Relaxed crystal structures

NiInO3 (P63/mmc), relaxed in r2SCAN:
{"group": "P6_3/mmc", "cell": {"a": 3.346, "c": 11.48}, "sites": [["In", "2a", 0, 0, 0], ["Ni", "2c", "1/3", "2/3", 0.25], ["O", "2b", 0, 0, 0.25], ["O", "4f", "1/3", "2/3", 0.0879]]}

Li2Ni3O5 (R-3m), relaxed in r2SCAN:
{"group": "R-3m", "cell": {"a": 2.876, "c": 35.465}, "sites": [["Ni", "3a", 0, 0, 0], ["Ni", "6c", 0, 0, 0.202], ["Li", "6c", 0, 0, 0.4], ["O", "6c", 0, 0, 0.1025], ["O", "6c", 0, 0, 0.3042], ["O", "3b", 0, 0, 0.5]]}

NaNi2AlO6 (C2/m), relaxed in r2SCAN:
{"group": "C2/m", "cell": {"a": 4.821, "b": 8.3, "c": 5.826, "beta": 104.5}, "sites": [["Al", "2b", 0, 0.5, 0], ["Ni", "4g", 0, 0.1672, 0], ["Na", "2c", 0, 0, 0.5], ["O", "4i", 0.2117, 0, 0.1722], ["O", "8j", 0.2221, 0.3326, 0.1715]]}

Na2Ni2Co3AlO12 (C2/m), relaxed in r2SCAN:
{"group": "C2/m", "cell": {"a": 4.832, "b": 8.33, "c": 11.235, "beta": 90.73}, "sites": [["Al", "2a", 0, 0, 0], ["Ni", "4g", 0, 0.3327, 0], ["Co", "2c", 0, 0, 0.5], ["Co", "4h", 0, 0.3327, 0.5], ["Na", "4i", 0.656, 0, 0.2516], ["O", "4i", 0.3432, 0, 0.0862], ["O", "8j", 0.3324, 0.3326, 0.0859], ["O", "4i", 0.3325, 0, 0.4155], ["O", "8j", 0.3297, 0.3347, 0.415]]}

Na2Ni2Co3AlO12 (P31m), relaxed in r2SCAN:
{"group": "P31m", "cell": {"a": 4.846, "c": 9.978}, "sites": [["Al", "1a", 0, 0, -0.0029], ["Ni", "2b", "1/3", "2/3", -0.0004], ["O", "3c", 0.3366, 0, 0.0996], ["O", "3c", 0.6593, 0, 0.9063], ["Na", "2b", "1/3", "2/3", 0.2778], ["O", "3c", 0.3351, 0, 0.4465], ["Co", "3c", 0.6698, 0, 0.5485], ["O", "1a", 0, 0, 0.6405], ["O", "2b", "1/3", "2/3", 0.6338]]}

YNiO3 (Pbcm), relaxed in r2SCAN:
{"group": "Pbcm", "cell": {"a": 3.617, "b": 6.207, "c": 10.959}, "sites": [["Y", "4c", 0.249, 0.25, 0], ["Ni", "4d", 0.2057, 0.5742, 0.25], ["O", "4d", 0.1995, 0.2724, 0.25], ["O", "8e", 0.2503, 0.5844, 0.0854]]}
